Relaxed crystal structures

CuC5O2N2H3Br (Pmc21), relaxed in r2SCAN+rVV10:
{"group": "Pmc2_1", "cell": {"a": 5.631, "b": 6.386, "c": 9.305}, "sites": [["Cu", "2a", 0, -0.0111, 0], ["C", "2b", 0.5, 0.0889, 0.0307], ["C", "2b", 0.5, 0.1238, 0.4625], ["C", "2b", 0.5, 0.4596, 0.1631], ["C", "4c", 0.2928, 0.3603, 0.1265], ["O", "4c", 0.2993, 0.2036, 0.4386], ["N", "4c", 0.2906, 0.1751, 0.0602], ["H", "2b", 0.5, 0.3913, 0.7182], ["H", "4c", 0.1287, 0.4352, 0.1531], ["Br", "2a", 0, 0.1734, 0.7535]]}

CH (Pnma), relaxed in r2SCAN+rVV10:
{"group": "Pnma", "cell": {"a": 7.259, "b": 2.456, "c": 3.834}, "sites": [["C", "4c", 0.0311, 0.25, 0.0618], ["H", "4c", 0.1347, 0.25, 0.2679]]}

Cu2H (P-3m1), relaxed in r2SCAN+rVV10:
{"group": "P-3m1", "cell": {"a": 2.591, "c": 4.323}, "sites": [["Cu", "2d", "1/3", "2/3", 0.2647], ["H", "1a", 0, 0, 0]]}

Cu8H (P-3m1), relaxed in r2SCAN+rVV10:
{"group": "P-3m1", "cell": {"a": 2.527, "c": 16.813}, "sites": [["Cu", "2d", "1/3", "2/3", 0.0704], ["Cu", "2d", "1/3", "2/3", 0.8069], ["Cu", "2d", "1/3", "2/3", 0.3158], ["Cu", "2d", "1/3", "2/3", 0.5614], ["H", "1a", 0, 0, 0]]}

C8H8Br (C222), relaxed in r2SCAN+rVV10:
{"group": "C222", "cell": {"a": 9.166, "b": 3.388, "c": 12.063}, "sites": [["Br", "2a", 0, 0, 0], ["C", "4k", 0.25, 0.25, 0.2703], ["C", "4j", 0, 0.5, 0.2712], ["C", "8l", 0.125, 0.3731, 0.3255], ["H", "4k", 0.25, 0.25, 0.1798], ["H", "4j", 0, 0.5, 0.181], ["H", "8l", 0.1256, 0.3684, 0.416]]}

CH (C2/c), no spin, relaxed in r2SCAN+rVV10:
{"group": "C2/c", "cell": {"a": 8.729, "b": 4.5, "c": 7.554, "beta": 101.23}, "sites": [["C", "8f", 0.0724, 0.0115, 0.4742], ["C", "8f", 0.1778, 0.2393, 0.5266], ["H", "8f", 0.1049, 0.1614, 0.8876], ["H", "8f", 0.1472, 0.4134, 0.6142]]}

C20H56Br (C2), relaxed in r2SCAN+rVV10:
{"group": "C2", "cell": {"a": 8.964, "b": 3.798, "c": 45.602, "beta": 96.75}, "sites": [["Br", "2a", 0, -0.0709, 0], ["H", "4c", 0.2174, 0.1556, 0.0444], ["H", "4c", -0.0322, 0.3958, 0.0448], ["C", "4c", 0.2521, 0.2716, 0.066], ["C", "4c", 0.0017, 0.5192, 0.0661], ["C", "4c", 0.1481, 0.4696, 0.0792], ["C", "4c", 0.898, 0.7202, 0.0791], ["H", "4c", 0.1832, 0.5929, 0.1005], ["H", "4c", 0.9327, 0.8441, 0.1004], ["C", "4c", -0.0343, 0.3636, 0.1532], ["H", "4c", 0.028, 0.5972, 0.1613], ["H", "4c", 0.859, 0.4433, 0.1411], ["H", "4c", -0.0549, 0.1987, 0.1719], ["H", "4c", 0.031, 0.2179, 0.1385], ["C", "4c", 0.7535, 0.6028, 0.2124], ["H", "4c", 0.8552, 0.4739, 0.2227], ["H", "4c", 0.6708, 0.4037, 0.2046], ["H", "4c", 0.708, 0.7704, 0.2286], ["H", "4c", 0.7801, 0.762, 0.1939], ["C", "4c", 0.5498, 0.3799, 0.2751], ["H", "4c", 0.6372, 0.5569, 0.285], ["H", "4c", 0.4589, 0.5336, 0.2634], ["H", "4c", 0.5065, 0.2243, 0.2923], ["H", "4c", 0.5968, 0.205, 0.2596], ["C", "4c", 0.3195, 0.5575, 0.3381], ["H", "4c", 0.4126, 0.3879, 0.3467], ["H", "4c", 0.223, 0.3953, 0.33], ["H", "4c", 0.2898, 0.7297, 0.3556], ["H", "4c", 0.3526, 0.716, 0.32], ["C", "4c", 0.0964, 0.3863, 0.4017], ["H", "4c", 0.1942, 0.5462, 0.4094], ["H", "4c", 1.0026, 0.5586, 0.394], ["H", "4c", 0.0663, 0.2228, 0.4197], ["H", "4c", 0.1225, 0.2187, 0.3836], ["C", "4c", 0.8408, 0.4508, 0.4669], ["H", "4c", 0.9351, 0.2724, 0.4725], ["H", "4c", 0.7382, 0.2977, 0.4617], ["H", "4c", 0.8293, 0.6241, 0.4855], ["H", "4c", 0.8605, 0.6085, 0.4477]]}

C19H52Br (Pmm2), relaxed in r2SCAN+rVV10:
{"group": "Pmm2", "cell": {"a": 4.882, "b": 37.813, "c": 3.708}, "sites": [["Br", "1a", 0, 0, -0.0468], ["H", "4i", 0.2491, 0.0532, 0.3583], ["C", "4i", 0.2502, 0.0777, 0.5127], ["C", "2g", 0, 0.0926, 0.6079], ["C", "2h", 0.5, 0.0927, 0.6079], ["H", "2g", 0, 0.1168, 0.7668], ["H", "2h", 0.5, 0.117, 0.7674], ["C", "2g", 0, 0.1827, 0.3655], ["H", "2g", 0, 0.1609, 0.1737], ["H", "2g", 0, 0.2077, 0.2202], ["H", "4i", 0.1821, 0.181, 0.5348], ["C", "2h", 0.5, 0.2458, 0.8707], ["H", "2h", 0.5, 0.2224, 0.0423], ["H", "2h", 0.5, 0.2694, 0.0396], ["H", "4i", 0.318, 0.2457, 0.7005], ["C", "2g", 0, 0.3094, 0.3634], ["H", "2g", 0, 0.286, 0.1919], ["H", "2g", 0, 0.333, 0.1942], ["H", "4i", 0.182, 0.3093, 0.5336], ["C", "2h", 0.5, 0.373, 0.863], ["H", "2h", 0.5, 0.3496, 0.0339], ["H", "2h", 0.5, 0.3966, 0.0327], ["H", "4i", 0.3181, 0.373, 0.6928], ["C", "2g", 0, 0.4365, 0.3567], ["H", "2g", 0, 0.413, 0.1864], ["H", "2g", 0, 0.46, 0.1865], ["H", "4i", 0.1819, 0.4365, 0.527], ["C", "1d", 0.5, 0.5, 0.8603], ["H", "2h", 0.5, 0.4765, 0.0306], ["H", "2f", 0.3181, 0.5, 0.69]]}

C20H56Br (Pm), relaxed in r2SCAN+rVV10:
{"group": "Pm", "cell": {"a": 3.716, "b": 4.881, "c": 40.306, "beta": 91.38}, "sites": [["Br", "1a", 0.0201, 0, -0.0001], ["H", "2c", 0.4372, 0.249, 0.0497], ["C", "2c", 0.5956, 0.2502, 0.0728], ["C", "1a", 0.6932, 0, 0.0868], ["C", "1b", 0.6933, 0.5, 0.0869], ["H", "1a", 0.8561, 0, 0.1097], ["H", "1b", 0.8567, 0.5, 0.1098], ["H", "1a", 0.4243, 0, 0.948], ["H", "1b", 0.4337, 0.5, 0.9487], ["C", "1a", 0.5871, 0, 0.9259], ["C", "1b", 0.5893, 0.5, 0.9261], ["C", "2c", 0.6865, 0.2502, 0.9124], ["H", "2c", 0.8511, 0.2512, 0.8903], ["C", "1a", 0.4754, 0, 0.1716], ["H", "1a", 0.279, 0, 0.1511], ["H", "1a", 0.3361, 0, 0.1951], ["H", "2c", 0.6439, 0.1822, 0.17], ["C", "1b", 0.9984, 0.5, 0.2307], ["H", "1b", 0.1602, 0.5, 0.2085], ["H", "1b", 0.1762, 0.5, 0.2526], ["H", "2c", 0.8285, 0.318, 0.2309], ["C", "1a", 0.5152, 0, 0.2911], ["H", "1a", 0.337, 0, 0.2692], ["H", "1a", 0.3537, 0, 0.3133], ["H", "2c", 0.6851, 0.182, 0.2909], ["C", "1b", 0.0347, 0.5, 0.3509], ["H", "1b", 0.1967, 0.5, 0.3287], ["H", "1b", 0.2123, 0.5, 0.3728], ["H", "2c", 0.8648, 0.318, 0.351], ["C", "1a", 0.5527, 0, 0.4112], ["H", "1a", 0.374, 0, 0.3894], ["H", "1a", 0.3916, 0, 0.4335], ["H", "2c", 0.7225, 0.182, 0.411], ["C", "1b", 0.0733, 0.5, 0.4709], ["H", "1b", 0.2366, 0.5, 0.4488], ["H", "1b", 0.2498, 0.5, 0.4929], ["H", "2c", 0.9035, 0.318, 0.4709], ["C", "1a", 0.5909, 0, 0.5307], ["H", "1a", 0.4155, 0, 0.5087], ["H", "1a", 0.4265, 0, 0.5528], ["H", "2c", 0.7608, 0.182, 0.5308], ["C", "1b", 0.1106, 0.5, 0.5907], ["H", "1b", 0.2751, 0.5, 0.5686], ["H", "1b", 0.2861, 0.5, 0.6127], ["H", "2c", 0.9407, 0.318, 0.5907], ["C", "1a", 0.6267, 0, 0.6505], ["H", "1a", 0.4512, 0, 0.6284], ["H", "1a", 0.4624, 0, 0.6725], ["H", "2c", 0.7966, 0.182, 0.6505], ["C", "1b", 0.1436, 0.5, 0.7104], ["H", "1b", 0.3085, 0.5, 0.6884], ["H", "1b", 0.3185, 0.5, 0.7325], ["H", "2c", 0.9737, 0.318, 0.7104], ["C", "1a", 0.6506, 0, 0.7701], ["H", "1a", 0.4759, 0, 0.748], ["H", "1a", 0.4855, 0, 0.7921], ["H", "2c", 0.8205, 0.182, 0.7702], ["C", "1b", 0.1652, 0.5, 0.8302], ["H", "1b", 0.3272, 0.5, 0.808], ["H", "1b", 0.3418, 0.5, 0.8522], ["H", "2c", -0.0049, 0.318, 0.8302]]}

C20H56Br (Cmm2), relaxed in r2SCAN+rVV10:
{"group": "Cmm2", "cell": {"a": 4.88, "b": 87.358, "c": 3.7}, "sites": [["Br", "2a", 0, 0, 0.9307], ["H", "8f", 0.249, 0.023, 0.3367], ["C", "8f", 0.2502, 0.0335, 0.4951], ["C", "4e", 0, 0.0399, 0.5929], ["C", "4e", 0, 0.54, 0.5928], ["H", "4e", 0, 0.0503, 0.7566], ["H", "4e", 0, 0.5504, 0.7566], ["C", "4e", 0, 0.0789, 0.3759], ["H", "4e", 0, 0.0697, 0.1796], ["H", "4e", 0, 0.0899, 0.2349], ["H", "8f", 0.1822, 0.0781, 0.5452], ["C", "4e", 0, 0.606, 0.898], ["H", "4e", 0, 0.5959, 0.0687], ["H", "4e", 0, 0.6162, 0.0684], ["H", "8f", 0.318, 0.106, 0.7275], ["C", "4e", 0, 0.1332, 0.3952], ["H", "4e", 0, 0.122, 0.2654], ["H", "4e", 0, 0.1421, 0.1887], ["H", "8f", 0.1823, 0.1343, 0.5633], ["C", "4e", 0, 0.6658, 0.2302], ["H", "4e", 0, 0.6556, 0.062], ["H", "4e", 0, 0.676, 0.0588], ["H", "8f", 0.318, 0.1659, 0.4007], ["C", "4e", 0, 0.1993, 0.3712], ["H", "4e", 0, 0.1894, 0.1931], ["H", "4e", 0, 0.2098, 0.2096], ["H", "8f", 0.1823, 0.1991, 0.5413], ["C", "4e", 0, 0.7331, 0.36], ["H", "4e", 0, 0.7229, 0.1918], ["H", "4e", 0, 0.7433, 0.1886], ["H", "8f", 0.3178, 0.2332, 0.5304]]}

C17H50Br (P1), relaxed in r2SCAN+rVV10:
{"group": "P1", "cell": {"a": 7.332, "b": 3.718, "c": 22.437, "alpha": 89.78, "beta": 89.58, "gamma": 88.95}, "sites": [["Br", "1a", 0.0113, 0.0682, -0.0015], ["H", "1a", 0.1667, 0.4641, 0.9107], ["H", "1a", 0.501, 0.4595, 0.9103], ["H", "1a", 0.8377, 0.4638, 0.911], ["C", "1a", 0.1679, 0.6203, 0.8695], ["C", "1a", 0.5011, 0.617, 0.8693], ["C", "1a", 0.8348, 0.6191, 0.8697], ["C", "1a", 0.0008, 0.715, 0.8442], ["C", "1a", 0.3343, 0.7157, 0.8444], ["C", "1a", 0.6678, 0.7145, 0.8447], ["H", "1a", -0.0004, 0.8719, 0.803], ["H", "1a", 0.3345, 0.8765, 0.8037], ["H", "1a", 0.6671, 0.876, 0.804], ["C", "1a", 0.5194, 0.7593, 0.0186], ["H", "1a", 0.5312, -0.1084, 0.0616], ["H", "1a", 0.3929, 0.6096, 0.0176], ["H", "1a", 0.6372, 0.5797, 0.0121], ["H", "1a", 0.5175, -0.0343, -0.0161], ["C", "1a", 0.2404, 0.4239, 0.1456], ["H", "1a", 0.347, 0.5854, 0.1651], ["H", "1a", 0.1804, 0.2511, 0.1795], ["H", "1a", 0.2983, 0.2563, 0.1102], ["H", "1a", 0.1349, 0.6002, 0.1269], ["C", "1a", 0.7488, 0.2434, 0.1535], ["H", "1a", 0.8032, 0.4049, 0.1895], ["H", "1a", 0.6309, 0.096, 0.1695], ["H", "1a", 0.8537, 0.0551, 0.1376], ["H", "1a", 0.7083, 0.4204, 0.117], ["C", "1a", 0.0008, 0.7813, 0.2862], ["H", "1a", 0.0624, -0.0304, 0.3169], ["H", "1a", 0.9041, 0.6131, 0.3101], ["H", "1a", 0.1073, 0.6121, 0.2662], ["H", "1a", 0.9295, -0.0686, 0.2514], ["C", "1a", 0.4961, 0.8649, 0.287], ["H", "1a", 0.6008, 0.0271, 0.3074], ["H", "1a", 0.4225, 0.716, 0.3212], ["H", "1a", 0.5602, 0.6756, 0.256], ["H", "1a", 0.4007, 0.0399, 0.263], ["C", "1a", 0.242, 0.3713, 0.4221], ["H", "1a", 0.3424, 0.5398, 0.4434], ["H", "1a", 0.1754, 0.2034, 0.4554], ["H", "1a", 0.3103, 0.2, 0.3892], ["H", "1a", 0.14, 0.5409, 0.4001], ["C", "1a", 0.7409, 0.2911, 0.4213], ["H", "1a", 0.8108, 0.4627, 0.4527], ["H", "1a", 0.6442, 0.1218, 0.4449], ["H", "1a", 0.8408, 0.1211, 0.3981], ["H", "1a", 0.6679, 0.4593, 0.3892], ["C", "1a", -0.0171, 0.8773, 0.5553], ["H", "1a", 0.0805, 0.0527, 0.5766], ["H", "1a", 0.9277, 0.6905, 0.5881], ["H", "1a", 0.0513, 0.7255, 0.52], ["H", "1a", 0.8721, 0.0395, 0.5365], ["C", "1a", 0.4828, 0.7403, 0.5598], ["H", "1a", 0.5421, -0.1192, 0.5974], ["H", "1a", 0.372, 0.5717, 0.5754], ["H", "1a", 0.5872, 0.573, 0.5383], ["H", "1a", 0.4298, -0.0628, 0.528], ["C", "1a", 0.2411, 0.392, 0.6949], ["H", "1a", 0.3643, 0.5415, 0.704], ["H", "1a", 0.1834, 0.2929, 0.7367], ["H", "1a", 0.2751, 0.1667, 0.6658], ["H", "1a", 0.1416, 0.568, 0.673], ["C", "1a", 0.7512, 0.1963, 0.6948], ["H", "1a", 0.7755, 0.3642, 0.7336], ["H", "1a", 0.6301, 0.0359, 0.7023], ["H", "1a", 0.8687, 0.0184, 0.687], ["H", "1a", 0.7298, 0.3667, 0.6557]]}

C17H50Br (P1), relaxed in r2SCAN+rVV10:
{"group": "P1", "cell": {"a": 7.355, "b": 5.97, "c": 14.629, "alpha": 103.73, "beta": 104.29, "gamma": 89.46}, "sites": [["Br", "1a", -0.0778, 0.5059, 0.108], ["C", "1a", 0.1855, -0.0159, 0.029], ["C", "1a", 0.5188, -0.0173, 0.0287], ["C", "1a", 0.8538, 0.006, 0.0334], ["H", "1a", 0.2216, -0.0368, 0.1031], ["H", "1a", 0.5552, -0.0393, 0.1026], ["H", "1a", 0.8907, -0.011, 0.1078], ["C", "1a", 0.9979, 1.0074, 0.9859], ["C", "1a", 0.3291, 0.9914, 0.983], ["C", "1a", 0.6633, 1.0055, 0.9856], ["H", "1a", 0.9596, 1.0267, 0.9114], ["H", "1a", 0.2923, 1.0117, 0.9086], ["H", "1a", 0.6281, 1.0256, 0.9113], ["C", "1a", 0.4243, 0.5406, 0.1493], ["H", "1a", 0.4115, 0.7128, 0.1929], ["H", "1a", 0.3773, 0.415, 0.1829], ["H", "1a", 0.5701, 0.5169, 0.1464], ["H", "1a", 0.3334, 0.5197, 0.0763], ["C", "1a", 0.9971, 0.4492, 0.837], ["H", "1a", 0.0965, 0.5756, 0.8308], ["H", "1a", 1.0041, 0.463, 0.9135], ["H", "1a", 0.0327, 0.2772, 0.8026], ["H", "1a", 0.8553, 0.4815, 0.7996], ["C", "1a", 0.5108, 0.4362, 0.8619], ["H", "1a", 0.6394, 0.4797, 0.92], ["H", "1a", 0.3962, 0.4005, 0.8924], ["H", "1a", 0.5296, 0.2855, 0.8066], ["H", "1a", 0.4758, 0.5804, 0.8279], ["C", "1a", 0.2069, 0.1188, 0.3028], ["H", "1a", 0.3596, 0.134, 0.3279], ["H", "1a", 0.1609, -0.0583, 0.2625], ["H", "1a", 0.5887, 0.1156, 0.2622], ["H", "1a", 0.1588, 0.2383, 0.2568], ["C", "1a", 0.7411, 0.1099, 0.2836], ["H", "1a", 1.1472, 0.1625, 0.3656], ["H", "1a", 0.7875, 0.1532, 0.3628], ["H", "1a", 0.7831, -0.0633, 0.255], ["H", "1a", 0.804, 0.2359, 0.2557], ["C", "1a", 0.1841, 0.8626, 0.6995], ["H", "1a", 0.2747, 1.0185, 0.7342], ["H", "1a", 0.0752, 0.8563, 0.7377], ["H", "1a", 0.2673, 0.7108, 0.7009], ["H", "1a", 0.1183, 0.8641, 0.6243], ["C", "1a", 0.6726, 0.8637, 0.6919], ["H", "1a", 0.7435, 1.0349, 0.7198], ["H", "1a", 0.6504, 0.7974, 0.7519], ["H", "1a", 0.7585, 0.7466, 0.6534], ["H", "1a", 0.5374, 0.8745, 0.6422], ["C", "1a", 0.089, 0.7036, 0.4217], ["H", "1a", 0.2334, 0.7669, 0.4584], ["H", "1a", 0.0487, 0.5683, 0.4526], ["H", "1a", 0.0773, 0.6346, 0.3443], ["H", "1a", -0.0047, 0.845, 0.4309], ["C", "1a", 0.5898, 0.6746, 0.405], ["H", "1a", 0.6774, 0.7675, 0.4753], ["H", "1a", 0.5145, 0.528, 0.414], ["H", "1a", 0.678, 0.6135, 0.3553], ["H", "1a", 0.4884, 0.7894, 0.3753], ["C", "1a", 0.9159, 0.2924, 0.567], ["H", "1a", 0.99, 0.3983, 0.6378], ["H", "1a", 0.8453, 0.1431, 0.5766], ["H", "1a", 1.0167, 0.2344, 0.524], ["H", "1a", 0.812, 0.3932, 0.5295], ["C", "1a", 0.4313, 0.3002, 0.5798], ["H", "1a", 0.5611, 0.3687, 0.6339], ["H", "1a", 0.3363, 0.2311, 0.6141], ["H", "1a", 0.4631, 0.163, 0.5228], ["H", "1a", 0.3648, 0.4375, 0.548]]}

C17H50Br (P1), relaxed in r2SCAN+rVV10:
{"group": "P1", "cell": {"a": 7.348, "b": 10.067, "c": 10.268, "alpha": 56.03, "beta": 77.94, "gamma": 82.05}, "sites": [["Br", "1a", 0.9489, 0.3542, 0.8767], ["C", "1a", 0.9815, 0.019, 0.0364], ["C", "1a", 0.1687, 0.0038, 0.9784], ["C", "1a", 0.8344, 0.0012, 0.9798], ["C", "1a", 0.316, 1.0071, 0.0414], ["C", "1a", 0.6488, 1.004, 0.043], ["C", "1a", 0.502, 0.9931, 0.9833], ["H", "1a", 0.9495, 1.0277, 0.1396], ["H", "1a", 0.1988, -0.0104, 0.8785], ["H", "1a", 0.8684, -0.0128, 0.8797], ["H", "1a", 0.2854, 1.0248, 0.1391], ["H", "1a", 0.616, 1.021, 0.141], ["H", "1a", 0.5335, -0.0236, 0.8849], ["C", "1a", 0.4357, 0.4394, 0.8744], ["H", "1a", 0.5426, 0.507, 0.8706], ["H", "1a", 0.395, 0.3397, 0.9966], ["H", "1a", 0.4922, 0.3927, 0.8001], ["H", "1a", 0.3131, 0.515, 0.8313], ["C", "1a", 0.0766, 0.5977, 0.1116], ["H", "1a", 0.1452, 0.6505, 0.1563], ["H", "1a", 0.9785, 0.5092, 0.2078], ["H", "1a", 0.1801, 0.5392, 0.0655], ["H", "1a", 1.0014, 0.6905, 0.0172], ["C", "1a", 0.5744, 0.5745, 0.1343], ["H", "1a", 0.636, 0.6363, 0.1736], ["H", "1a", 0.4728, 0.4901, 0.231], ["H", "1a", 0.683, 0.5105, 0.0984], ["H", "1a", 0.5039, 0.6613, 0.0337], ["C", "1a", 0.0954, 0.1724, 0.3017], ["H", "1a", 0.2242, 0.2232, 0.2897], ["H", "1a", -0.0152, 0.1988, 0.3736], ["H", "1a", 0.1131, 0.0426, 0.3609], ["H", "1a", 0.0583, 0.226, 0.1841], ["C", "1a", 0.6311, 0.1355, 0.312], ["H", "1a", 0.6041, 0.2023, 0.369], ["H", "1a", 0.5029, 0.0801, 0.3301], ["H", "1a", 0.7367, 0.0425, 0.3668], ["H", "1a", 0.6811, 0.2169, 0.1854], ["C", "1a", 0.2333, 0.7079, 0.4435], ["H", "1a", 0.3209, 0.7854, 0.4459], ["H", "1a", 0.2011, 0.6012, 0.5628], ["H", "1a", 0.3064, 0.6732, 0.3624], ["H", "1a", 0.1035, 0.7714, 0.4034], ["C", "1a", 0.7465, 0.6658, 0.4464], ["H", "1a", 0.8032, 0.5928, 0.5573], ["H", "1a", 0.6148, 0.6175, 0.4605], ["H", "1a", 0.8447, 0.6647, 0.3513], ["H", "1a", 0.723, 0.7888, 0.416], ["C", "1a", 0.1867, 0.2889, 0.5465], ["H", "1a", 0.2076, 0.3044, 0.6392], ["H", "1a", 0.1039, 0.1834, 0.5994], ["H", "1a", 0.3198, 0.2739, 0.4849], ["H", "1a", 0.1116, 0.394, 0.4622], ["C", "1a", 0.6984, 0.2682, 0.5879], ["H", "1a", 0.7698, 0.2906, 0.6566], ["H", "1a", 0.5483, 0.2777, 0.62], ["H", "1a", 0.7361, 0.1487, 0.6115], ["H", "1a", 0.739, 0.3569, 0.4614], ["C", "1a", 0.3939, 0.8777, 0.681], ["H", "1a", 0.472, 0.97, 0.6683], ["H", "1a", 0.3259, 0.801, 0.8038], ["H", "1a", 0.4887, 0.8042, 0.6481], ["H", "1a", 0.2891, 0.9352, 0.603], ["C", "1a", 0.893, 0.8079, 0.7153], ["H", "1a", 0.958, 0.9151, 0.6843], ["H", "1a", 0.7766, 0.7753, 0.8124], ["H", "1a", 0.9946, 0.7086, 0.7521], ["H", "1a", 0.8421, 0.8312, 0.6117]]}
